Relaxed crystal structures

Sc6Pt5 (Immm), relaxed in r2SCAN+rVV10:
{"group": "Immm", "cell": {"a": 4.52, "b": 6.673, "c": 13.584}, "sites": [["Sc", "4g", 0, 0.2573, 0], ["Sc", "8l", 0, 0.2453, 0.3367], ["Pt", "2b", 0, 0.5, 0.5], ["Pt", "4i", 0, 0, 0.1665], ["Pt", "4j", 0.5, 0, 0.329]]}

Sc6Pt5 (I4/mmm), relaxed in r2SCAN+rVV10:
{"group": "I4/mmm", "cell": {"a": 3.299, "c": 36.617}, "sites": [["Pt", "2a", 0, 0, 0], ["Pt", "4e", 0, 0, 0.0888], ["Pt", "4e", 0, 0, 0.1766], ["Sc", "4e", 0, 0, 0.4558], ["Sc", "4e", 0, 0, 0.3676], ["Sc", "4e", 0, 0, 0.2805]]}

VZn6 (Fm-3m), relaxed in r2SCAN+rVV10:
{"group": "Fm-3m", "cell": {"a": 7.543}, "sites": [["V", "4a", 0, 0, 0], ["Zn", "24d", 0, 0.25, 0.25]]}

VZn6 (R-3), relaxed in r2SCAN+rVV10:
{"group": "R-3", "cell": {"a": 7.284, "c": 6.486}, "sites": [["V", "3a", 0, 0, 0], ["Zn", "18f", 0.1338, 0.4251, -0.0008]]}

Co7Pt3 (C2/m), relaxed in r2SCAN+rVV10:
{"group": "C2/m", "cell": {"a": 13.227, "b": 3.681, "c": 5.178, "beta": 102.65}, "sites": [["Co", "2a", 0, 0, 0], ["Co", "4i", 0.1999, 0, 0.5957], ["Co", "4i", 0.4004, 0, 0.6991], ["Co", "4i", 0.4052, 0, 0.1949], ["Pt", "2c", 0, 0, 0.5], ["Pt", "4i", 0.1969, 0, 0.1068]]}

VP (P63/mmc), no spin, relaxed in r2SCAN+rVV10:
{"group": "P6_3/mmc", "cell": {"a": 3.135, "c": 6.195}, "sites": [["V", "2a", 0, 0, 0], ["P", "2c", "1/3", "2/3", 0.25]]}

LaGa (C2/m), relaxed in r2SCAN+rVV10:
{"group": "C2/m", "cell": {"a": 11.047, "b": 4.737, "c": 4.093, "beta": 104.56}, "sites": [["La", "4i", 0.1427, 0, 0.3312], ["Ga", "4i", 0.4259, 0, 0.196]]}
